Relaxed structures: P-3m1 HfSe2(0001) on Fm-3m CeO2(111)

1 cell of HfSe2(0001) on 1 of CeO2(111), with [1-210] along [10-1]; the film is strained by +2.1% and +2.1% in the plane and −1.4% along its normal. The learned potential PET-MAD placed the film on the substrate, for up to three pairs of terminations. DFT then relaxed up to 6 Å on each side of the interface, with the rest of the substrate held and the rest of the film rigid, and the same atoms of each slab alone.

The interface (6 Ce, 4 Hf, 12 O and 8 Se atoms), relaxed in r2SCAN+rVV10:
30
Lattice="3.8341 0 0 -1.917 3.3204 0 0 0 56" pbc="T T F"
O 0.004 0.002 7.436
Ce 1.919 1.106 8.191
O 0.002 2.215 8.989
O 1.918 1.107 10.51
Ce -0.002 2.216 11.306
O 0 0 12.081
O 0 2.214 13.643
Ce 0 0 14.426
O 1.917 1.107 15.209
O 0 0 16.774
Ce 1.917 1.107 17.556
O 0 2.214 18.339
O 1.917 1.107 19.903
Ce 0 2.214 20.686
O 3.833 0 21.48
O -0.001 2.214 23.005
Ce 3.833 0 23.793
O 1.916 1.107 24.553
Se 3.826 0.003 27.198
Hf -0.009 2.217 28.718
Se 1.908 1.111 30.24
Se 3.82 0.007 33.322
Hf -0.014 2.221 34.84
Se 1.903 1.114 36.359
Se 3.82 0.007 39.427
Hf -0.014 2.221 40.945
Se 1.903 1.114 42.464
Se 3.819 0.005 45.567
Hf -0.01 2.212 47.081
Se 1.905 1.112 48.598

The strained slab of P-3m1 HfSe2(0001) alone (4 Hf and 8 Se atoms), relaxed in r2SCAN+rVV10:
12
Lattice="3.8341 0 0 -1.917 3.3204 0 0 0 34.56" pbc="T T F"
Se 3.817 0.004 6.561
Hf -0.018 2.217 8.085
Se 1.899 1.111 9.608
Se 3.819 0.012 12.709
Hf -0.015 2.226 14.228
Se 1.902 1.119 15.747
Se 3.819 0.012 18.815
Hf -0.015 2.226 20.333
Se 1.902 1.119 21.852
Se 3.818 0.009 24.955
Hf -0.011 2.216 26.469
Se 1.904 1.116 27.986
